Relaxed structures: Cmcm BaZnOS(110) on I-42d AgInSe2(101)

2 cells of BaZnOS(110) on 2 of AgInSe2(101), with [001] along [010]; the film is strained by +0.6% and −1.1% in the plane and +0.5% along its normal. The learned potential PET-MAD placed the film on the substrate, for up to three pairs of terminations. DFT then relaxed up to 6 Å on each side of the interface, with the rest of the substrate held and the rest of the film rigid, and the same atoms of each slab alone.

The interface (20 Ag, 20 Ba, 20 In, 20 O, 20 S, 40 Se and 20 Zn atoms), relaxed in r2SCAN+rVV10:
160
Lattice="6.1283 0 0 0 13.278 0 0 0 60.48" pbc="T T F"
Se 4.161 1.218 7.671
Se 1.097 7.857 7.671
Ag 2.943 6.378 8.376
Ag 6.007 13.017 8.376
Ag 5.814 2.544 9.098
Ag 2.75 9.183 9.098
Se 4.758 5.061 9.441
Se 1.694 11.7 9.441
In 3.163 0.571 9.939
In 0.099 7.21 9.939
Se 1.633 2.544 10.765
Se 4.698 9.183 10.765
In 3.084 4.623 11.402
In 0.02 11.262 11.402
Se 1.527 6.586 12.044
Se 4.592 13.225 12.044
Ag 0 1.964 12.755
Ag 3.064 8.603 12.755
Se 4.564 3.978 13.435
Se 1.5 10.617 13.435
Ag 0 5.991 14.114
Ag 3.064 12.63 14.114
Se 1.532 1.38 14.823
Se 4.596 8.019 14.823
In 3.064 3.378 15.474
In 0 10.017 15.474
Se 1.565 5.392 16.153
Se 4.629 12.031 16.153
In 0 0.766 16.833
In 3.064 7.405 16.833
Se 4.596 2.764 17.483
Se 1.532 9.403 17.483
Ag 0 4.793 18.192
Ag 3.064 11.432 18.192
Se 1.5 0.167 18.871
Se 4.564 6.806 18.871
Ag 3.064 2.18 19.551
Ag 0 8.819 19.551
Se 1.532 4.209 20.259
Se 4.596 10.848 20.259
In 3.064 6.207 20.91
In 0 12.846 20.91
Se 4.629 1.581 21.59
Se 1.565 8.22 21.59
In 0 3.595 22.269
In 3.064 10.234 22.269
Se 4.596 5.593 22.92
Se 1.532 12.232 22.92
Ag 3.064 0.982 23.628
Ag 0 7.621 23.628
Se 1.5 2.995 24.308
Se 4.564 9.634 24.308
Ag 3.064 5.009 24.988
Ag 0 11.648 24.988
Se 4.596 0.398 25.696
Se 1.532 7.037 25.696
In 0 2.396 26.347
In 3.064 9.035 26.347
Se 4.629 4.41 27.026
Se 1.565 11.049 27.026
In 0 6.423 27.706
In 3.064 13.062 27.706
Se 1.532 1.782 28.357
Se 4.596 8.421 28.357
Ag 2.886 3.942 28.94
Ag 0.209 10.328 29.206
Se 4.603 12.335 29.685
Se 1.46 5.95 29.779
Ag 6.08 1.11 30.432
Ag 3.091 7.993 30.404
Se 4.482 3.182 30.933
Se 1.531 9.796 31.412
In 5.91 5.211 31.586
In 3.176 11.765 31.798
Se 1.781 0.622 32.395
Se 4.418 7.133 32.537
In 3.042 2.885 33.037
In 5.933 9.095 33.508
Se 5.223 11.666 33.481
Se 1.089 4.535 33.692
Zn 2.855 7.621 34.555
Zn 2.428 0.702 34.756
O 4.01 2.207 34.774
O 1.166 8.442 34.877
Zn 5.797 3.027 35.134
O 4.276 8.844 35.117
O 1.082 1.788 35.524
Zn 4.397 10.703 35.542
S 2.759 5.929 36.2
S 2.645 12.232 36.173
Ba 5.746 6.865 36.373
Ba 5.653 0.215 36.605
Ba 2.596 2.958 37.232
Ba 2.357 9.303 37.336
S 5.644 3.83 37.473
S 5.567 10.52 37.595
Zn 2.557 6.373 38.422
Zn 2.571 13.037 38.411
O 4.09 0.958 38.745
O 0.931 7.541 38.743
O 1.015 0.898 38.797
O 3.987 7.624 38.9
Zn 5.638 2.168 39.111
Zn 5.525 8.771 39.133
S 2.531 4.651 39.934
S 2.531 11.29 39.934
Ba 5.594 5.699 40.254
Ba 5.594 12.338 40.254
Ba 2.53 1.657 41.062
Ba 2.53 8.296 41.062
S 5.592 2.706 41.383
S 5.592 9.345 41.383
Zn 2.53 5.238 42.174
Zn 2.53 11.877 42.174
O 0.999 6.428 42.546
O 4.062 6.427 42.547
O 0.999 13.067 42.546
O 4.062 13.066 42.547
Zn 5.594 0.979 42.92
Zn 5.594 7.618 42.92
S 2.531 3.512 43.711
S 2.531 10.151 43.711
Ba 5.594 4.561 44.031
Ba 5.594 11.2 44.031
Ba 2.53 0.518 44.839
Ba 2.53 7.157 44.839
S 5.592 1.567 45.16
S 5.592 8.206 45.16
Zn 2.53 4.1 45.951
Zn 2.53 10.739 45.951
O 0.999 5.289 46.323
O 4.062 5.289 46.324
O 0.999 11.928 46.323
O 4.062 11.928 46.324
Zn 5.594 6.479 46.697
Zn 5.594 13.118 46.697
S 2.529 2.342 47.463
S 2.529 8.981 47.463
Ba 5.593 3.406 47.81
Ba 5.593 10.045 47.81
Ba 2.529 6 48.598
Ba 2.529 12.639 48.598
S 5.591 0.382 48.964
S 5.591 7.021 48.964
Zn 2.529 2.86 49.715
Zn 2.529 9.499 49.715
O 1.014 4.105 50.048
O 4.041 4.106 50.049
O 1.014 10.744 50.048
O 4.041 10.745 50.049
Zn 5.595 5.252 50.526
Zn 5.595 11.891 50.526
S 2.528 1.363 51.46
Ba 5.59 2.111 51.549
S 2.528 8.002 51.46
Ba 5.59 8.749 51.549
Ba 2.531 4.952 52.215
Ba 2.531 11.591 52.215
S 5.593 5.484 52.786
S 5.593 12.123 52.786

The strained slab of Cmcm BaZnOS(110) alone (20 Ba, 20 O, 20 S and 20 Zn atoms), relaxed in r2SCAN+rVV10:
80
Lattice="6.1283 0 0 0 13.278 0 0 0 32" pbc="T T F"
Zn 2.516 1.001 7.083
Zn 2.516 7.64 7.083
O 4.066 1.95 7.436
O 0.966 1.951 7.438
O 0.966 8.59 7.438
O 4.066 8.589 7.436
Zn 5.58 2.982 7.694
Zn 5.58 9.621 7.694
S 2.515 5.679 8.189
S 2.515 12.318 8.189
Ba 5.58 0.083 8.618
Ba 5.58 6.721 8.618
Ba 2.515 2.889 9.479
Ba 2.515 9.528 9.479
S 5.579 3.882 9.789
S 5.579 10.521 9.789
Zn 2.516 6.376 10.459
Zn 2.516 13.015 10.459
O 0.975 0.896 10.888
O 4.056 0.895 10.887
O 0.975 7.535 10.888
O 4.056 7.534 10.887
Zn 5.58 2.088 11.262
Zn 5.58 8.727 11.262
S 2.516 4.649 12.063
S 2.516 11.288 12.063
Ba 5.58 5.698 12.384
Ba 5.58 12.336 12.384
Ba 2.515 1.655 13.192
Ba 2.515 8.294 13.192
S 5.577 2.704 13.513
S 5.577 9.343 13.513
Zn 2.515 5.237 14.303
Zn 2.515 11.876 14.303
O 0.984 6.426 14.675
O 4.047 6.426 14.676
O 0.984 13.065 14.675
O 4.047 13.065 14.676
Zn 5.58 0.977 15.049
Zn 5.58 7.616 15.049
S 2.516 3.511 15.84
S 2.516 10.15 15.84
Ba 5.58 4.559 16.161
Ba 5.58 11.198 16.161
Ba 2.515 0.516 16.969
Ba 2.515 7.156 16.969
S 5.577 1.565 17.29
S 5.577 8.204 17.29
Zn 2.515 4.098 18.08
Zn 2.515 10.737 18.08
O 0.984 5.288 18.452
O 4.047 5.287 18.453
O 0.984 11.927 18.452
O 4.047 11.926 18.453
Zn 5.58 6.477 18.826
Zn 5.58 13.116 18.826
S 2.514 2.341 19.592
S 2.514 8.98 19.592
Ba 5.578 3.405 19.939
Ba 5.578 10.043 19.939
Ba 2.514 5.999 20.727
Ba 2.514 12.638 20.727
S 5.576 0.381 21.094
S 5.576 7.02 21.094
Zn 2.514 2.858 21.844
Zn 2.514 9.497 21.844
O 0.999 4.104 22.177
O 4.026 4.105 22.178
O 0.999 10.743 22.177
O 4.026 10.744 22.178
Zn 5.58 5.25 22.656
Zn 5.58 11.889 22.656
S 2.513 1.361 23.59
S 2.513 8 23.59
Ba 5.575 2.109 23.679
Ba 5.575 8.748 23.679
Ba 2.516 4.951 24.345
Ba 2.516 11.59 24.345
S 5.578 5.482 24.916
S 5.578 12.121 24.916

The interface (20 Ag, 20 Ba, 20 In, 20 O, 20 S, 40 Se and 20 Zn atoms), relaxed in r2SCAN+rVV10:
160
Lattice="6.1283 0 0 0 13.278 0 0 0 60.48" pbc="T T F"
Se 4.744 5.175 7.795
Se 1.68 11.814 7.795
Se 1.494 2.68 8.707
Se 4.558 9.319 8.707
In 2.665 0.447 9.083
In 5.729 7.086 9.083
In 3.045 4.545 9.606
In 6.109 11.184 9.606
Se 4.777 0.036 10.456
Se 1.713 6.675 10.456
Ag 0.228 2.178 10.939
Ag 3.292 8.817 10.939
Se 4.532 3.963 11.69
Se 1.468 10.602 11.69
Ag 6.113 5.971 12.334
Ag 3.049 12.61 12.334
Se 1.532 1.38 13.091
Se 4.596 8.019 13.091
In 3.064 3.378 13.742
In 0 10.017 13.742
Se 1.565 5.392 14.421
Se 4.629 12.031 14.421
In 0 0.766 15.101
In 3.064 7.405 15.101
Se 4.596 2.764 15.751
Se 1.532 9.403 15.751
Ag 0 4.793 16.46
Ag 3.064 11.432 16.46
Se 1.5 0.167 17.139
Se 4.564 6.806 17.139
Ag 3.064 2.18 17.819
Ag 0 8.819 17.819
Se 1.532 4.209 18.527
Se 4.596 10.848 18.527
In 3.064 6.207 19.178
In 0 12.846 19.178
Se 4.629 1.581 19.858
Se 1.565 8.22 19.858
In 0 3.595 20.537
In 3.064 10.234 20.537
Se 4.596 5.593 21.188
Se 1.532 12.232 21.188
Ag 3.064 0.982 21.896
Ag 0 7.621 21.896
Se 1.5 2.995 22.576
Se 4.564 9.634 22.576
Ag 3.064 5.009 23.255
Ag 0 11.648 23.255
Se 4.596 0.398 23.964
Se 1.532 7.037 23.964
In 0 2.396 24.615
In 3.064 9.035 24.615
Se 4.629 4.41 25.294
Se 1.565 11.049 25.294
In 0 6.423 25.974
In 3.064 13.062 25.974
Se 1.532 1.782 26.624
Se 4.596 8.421 26.624
Ag 3.064 3.811 27.333
Ag 0 10.45 27.333
Se 1.5 5.824 28.012
Se 4.564 12.463 28.012
Ag 0 1.198 28.692
Ag 3.064 7.837 28.692
Se 4.654 3.308 29.287
Se 1.569 9.863 29.343
In 3.069 11.871 30.03
In 0.025 5.254 30.114
Se 1.565 0.574 30.717
Se 4.626 7.263 30.878
In 3.073 2.654 31.253
In 0.006 9.356 31.324
Se 4.683 11.37 31.978
Se 1.602 4.641 32.121
Se 4.912 1.739 32.738
Ag 2.738 7.026 32.731
Ag 0.777 12.926 32.954
Se 1.215 9.062 33.586
Ag 5.309 3.858 33.98
Ag 3.676 10.014 33.954
Zn 4.334 0.184 34.514
Zn 4.551 6.898 34.703
O 6.029 12.485 34.985
O 5.936 5.674 35.067
O 2.982 5.887 35.083
O 2.905 12.348 35.108
Zn 1.491 4.776 35.226
Zn 1.342 11.196 35.174
S 4.502 8.722 36.034
S 4.405 1.968 36.139
Ba 1.364 0.936 36.389
Ba 1.414 7.643 36.464
Ba 4.444 4.884 37.231
Ba 4.445 11.654 37.172
S 1.39 3.953 37.426
S 1.371 10.576 37.478
Zn 4.431 1.396 38.327
Zn 4.441 8.045 38.317
O 2.904 0.212 38.739
O 5.986 0.228 38.713
O 2.909 6.868 38.683
O 5.979 6.867 38.662
Zn 1.378 5.659 39.032
Zn 1.375 12.294 39.044
S 4.44 3.14 39.845
S 4.44 9.779 39.845
Ba 1.375 2.092 40.166
Ba 1.375 8.731 40.166
Ba 4.438 6.134 40.973
Ba 4.438 12.773 40.973
S 1.372 5.085 41.294
S 1.372 11.724 41.294
Zn 4.439 2.553 42.085
Zn 4.439 9.191 42.085
O 2.907 1.363 42.457
O 5.97 1.364 42.458
O 2.907 8.002 42.457
O 5.97 8.003 42.458
Zn 1.375 0.173 42.831
Zn 1.375 6.812 42.831
S 4.44 4.279 43.622
S 4.44 10.918 43.622
Ba 1.375 3.23 43.943
Ba 1.375 9.869 43.943
Ba 4.438 0.634 44.75
Ba 4.438 7.273 44.75
S 1.372 6.224 45.072
S 1.372 12.863 45.072
Zn 4.439 3.691 45.862
Zn 4.439 10.33 45.862
O 2.907 2.502 46.234
O 5.97 2.502 46.235
O 2.907 9.141 46.234
O 5.97 9.141 46.235
Zn 1.375 1.312 46.608
Zn 1.375 7.951 46.608
S 4.437 5.449 47.374
S 4.437 12.088 47.374
Ba 1.373 4.385 47.721
Ba 1.373 11.024 47.721
Ba 4.437 1.791 48.509
Ba 4.437 8.43 48.509
S 1.371 0.77 48.876
S 1.371 7.409 48.876
Zn 4.437 4.931 49.626
Zn 4.437 11.57 49.626
O 2.922 3.686 49.959
O 5.949 3.685 49.96
O 2.922 10.325 49.959
O 5.949 10.324 49.96
Zn 1.375 2.539 50.437
Zn 1.375 9.178 50.437
S 4.436 6.428 51.371
S 4.436 13.067 51.371
Ba 1.37 5.68 51.46
Ba 1.37 12.319 51.46
Ba 4.439 2.839 52.126
Ba 4.439 9.478 52.126
S 1.373 2.307 52.698
S 1.373 8.946 52.698

The interface (20 Ag, 20 Ba, 20 In, 20 O, 20 S, 40 Se and 20 Zn atoms), relaxed in r2SCAN+rVV10:
160
Lattice="6.1283 0 0 0 13.278 0 0 0 60.48" pbc="T T F"
Se 4.744 5.175 7.798
Se 1.68 11.814 7.798
Se 1.494 2.68 8.71
Se 4.558 9.319 8.71
In 2.665 0.447 9.086
In 5.729 7.086 9.086
In 3.045 4.545 9.61
In 6.109 11.184 9.61
Se 4.777 0.036 10.46
Se 1.713 6.675 10.46
Ag 0.228 2.178 10.942
Ag 3.292 8.817 10.942
Se 4.532 3.963 11.694
Se 1.468 10.602 11.694
Ag 6.113 5.971 12.337
Ag 3.049 12.61 12.337
Se 1.532 1.38 13.094
Se 4.596 8.019 13.094
In 3.064 3.378 13.745
In 0 10.017 13.745
Se 1.565 5.392 14.424
Se 4.629 12.031 14.424
In 0 0.766 15.104
In 3.064 7.405 15.104
Se 4.596 2.764 15.755
Se 1.532 9.403 15.755
Ag 0 4.793 16.463
Ag 3.064 11.432 16.463
Se 1.5 0.167 17.143
Se 4.564 6.806 17.143
Ag 3.064 2.18 17.822
Ag 0 8.819 17.822
Se 1.532 4.209 18.531
Se 4.596 10.848 18.531
In 3.064 6.207 19.181
In 0 12.846 19.181
Se 4.629 1.581 19.861
Se 1.565 8.22 19.861
In 0 3.595 20.541
In 3.064 10.234 20.541
Se 4.596 5.593 21.191
Se 1.532 12.232 21.191
Ag 3.064 0.982 21.9
Ag 0 7.621 21.9
Se 1.5 2.995 22.579
Se 4.564 9.634 22.579
Ag 3.064 5.009 23.259
Ag 0 11.648 23.259
Se 4.596 0.398 23.967
Se 1.532 7.037 23.967
In 0 2.396 24.618
In 3.064 9.035 24.618
Se 4.629 4.41 25.297
Se 1.565 11.049 25.297
In 0 6.423 25.977
In 3.064 13.062 25.977
Se 1.532 1.782 26.628
Se 4.596 8.421 26.628
Ag 3.064 3.811 27.336
Ag 0 10.45 27.336
Se 1.5 5.824 28.016
Se 4.564 12.463 28.016
Ag 0 1.198 28.695
Ag 3.064 7.837 28.695
Se 4.603 3.234 29.383
Se 1.506 9.861 29.398
In 2.968 11.905 29.987
In 0.034 5.188 30.062
Se 1.693 0.738 30.738
Se 4.63 7.238 30.709
In 6.058 9.311 31.379
In 3.222 2.745 31.547
Ag 5.509 0.317 31.856
Se 1.69 4.784 31.997
Se 4.404 11.221 32.048
Ag 3.232 6.922 32.828
Se 5.127 2.428 33.356
Se 0.931 8.729 33.655
Ag 3.257 9.768 34.184
Ag 2.728 2.317 34.5
Ba 0.034 5.481 34.827
Ba 6.036 12.085 34.903
S 2.901 13.071 34.991
S 3.158 6.544 35.218
Zn 5.987 2.426 35.984
Zn 6.051 9.085 35.977
O 1.491 3.505 36.055
O 4.451 10.219 36.13
Zn 3.046 4.709 36.529
O 4.663 3.662 36.552
O 1.262 10.368 36.569
Zn 2.886 11.455 36.586
S 6.042 0.653 37.418
S 6.049 7.315 37.431
Ba 2.96 8.393 37.702
Ba 2.987 1.679 37.755
Ba 6.007 4.356 38.662
Ba 6.03 10.973 38.675
S 2.914 5.32 38.852
S 3.003 11.99 38.894
Zn 6.028 1.253 39.689
Zn 6.03 7.894 39.686
O 1.44 2.41 40.063
O 4.503 2.432 40.077
O 1.413 9.085 40.102
O 4.484 9.055 40.07
Zn 2.961 3.624 40.43
Zn 2.961 10.263 40.43
S 6.026 6.158 41.221
S 6.026 12.797 41.221
Ba 2.96 0.567 41.541
Ba 2.96 7.206 41.541
Ba 6.024 3.164 42.349
Ba 6.024 9.803 42.349
S 2.958 4.212 42.67
S 2.958 10.851 42.67
Zn 6.025 0.106 43.461
Zn 6.025 6.745 43.461
O 1.428 1.295 43.834
O 4.493 1.296 43.833
O 1.428 7.934 43.834
O 4.493 7.935 43.833
Zn 2.961 2.486 44.207
Zn 2.961 9.125 44.207
S 6.026 5.019 44.998
S 6.026 11.658 44.998
Ba 2.96 6.067 45.318
Ba 2.96 12.706 45.318
Ba 6.024 2.025 46.126
Ba 6.024 8.664 46.126
S 2.958 3.074 46.447
S 2.958 9.713 46.447
Zn 6.025 5.606 47.238
Zn 6.025 12.245 47.238
O 1.428 0.156 47.611
O 4.493 0.157 47.61
O 1.428 6.795 47.611
O 4.493 6.796 47.61
Zn 2.961 1.331 47.949
Zn 2.961 7.97 47.949
S 6.022 3.882 48.795
S 6.022 10.521 48.795
Ba 2.959 4.857 48.932
Ba 2.959 11.496 48.932
Ba 6.024 0.876 50.079
Ba 6.024 7.515 50.079
S 2.958 1.989 50.197
S 2.958 8.628 50.197
Zn 6.023 4.431 51.177
Zn 6.023 11.069 51.177
O 1.517 5.573 51.285
O 4.404 5.575 51.293
O 1.517 12.212 51.285
O 4.404 12.214 51.293
Zn 2.961 0.122 51.365
Zn 2.961 6.761 51.365
S 6.021 2.755 52.679
Ba 2.958 3.797 52.696
S 6.021 9.394 52.679
Ba 2.958 10.435 52.696

The strained slab of Cmcm BaZnOS(110) alone (20 Ba, 20 O, 20 S and 20 Zn atoms), relaxed in r2SCAN+rVV10:
80
Lattice="6.1283 0 0 0 13.278 0 0 0 32" pbc="T T F"
Ba 6.012 5.42 7.141
S 2.947 6.468 7.143
Ba 6.013 12.059 7.141
S 2.948 13.107 7.143
Zn 6.012 2.468 8.478
Zn 6.013 9.107 8.478
O 1.322 3.666 8.558
O 4.574 3.666 8.56
O 1.322 10.305 8.558
O 4.575 10.305 8.56
Zn 2.948 4.794 8.657
Zn 2.948 11.432 8.656
S 6.012 0.593 9.622
S 6.012 7.231 9.622
Ba 2.948 1.714 9.755
Ba 2.949 8.353 9.756
Ba 6.012 4.378 10.907
Ba 6.012 11.017 10.907
S 2.948 5.355 11.038
S 2.948 11.994 11.038
Zn 6.013 1.267 11.879
Zn 6.013 7.906 11.879
O 1.408 2.444 12.235
O 4.491 2.445 12.236
O 1.407 9.083 12.235
O 4.49 9.083 12.235
Zn 2.949 3.633 12.595
Zn 2.949 10.272 12.595
S 6.014 6.167 13.385
S 6.014 12.806 13.385
Ba 2.948 0.576 13.706
Ba 2.948 7.215 13.706
Ba 6.012 3.173 14.514
Ba 6.012 9.812 14.514
S 2.946 4.221 14.835
S 2.946 10.86 14.835
Zn 6.013 0.115 15.625
Zn 6.013 6.754 15.625
O 1.416 1.304 15.998
O 4.481 1.305 15.997
O 1.416 7.943 15.998
O 4.481 7.944 15.997
Zn 2.949 2.494 16.372
Zn 2.949 9.133 16.372
S 6.014 5.028 17.163
S 6.014 11.667 17.163
Ba 2.948 6.076 17.483
Ba 2.948 12.715 17.483
Ba 6.012 2.034 18.291
Ba 6.012 8.673 18.291
S 2.946 3.083 18.612
S 2.946 9.722 18.612
Zn 6.013 5.615 19.402
Zn 6.013 12.254 19.402
O 1.416 0.165 19.776
O 4.481 0.166 19.774
O 1.416 6.804 19.776
O 4.481 6.805 19.774
Zn 2.949 1.34 20.113
Zn 2.949 7.979 20.113
S 6.01 3.891 20.96
S 6.01 10.53 20.96
Ba 2.947 4.866 21.097
Ba 2.947 11.505 21.097
Ba 6.012 0.885 22.243
Ba 6.012 7.524 22.243
S 2.946 1.998 22.362
S 2.946 8.637 22.362
Zn 6.011 4.439 23.342
Zn 6.011 11.079 23.342
O 1.505 5.582 23.45
O 1.505 12.221 23.45
Zn 2.949 0.131 23.53
O 4.392 5.584 23.457
Zn 2.949 6.769 23.53
O 4.392 12.223 23.457
S 6.009 2.764 24.844
S 6.009 9.403 24.844
Ba 2.946 3.806 24.861
Ba 2.946 10.444 24.861
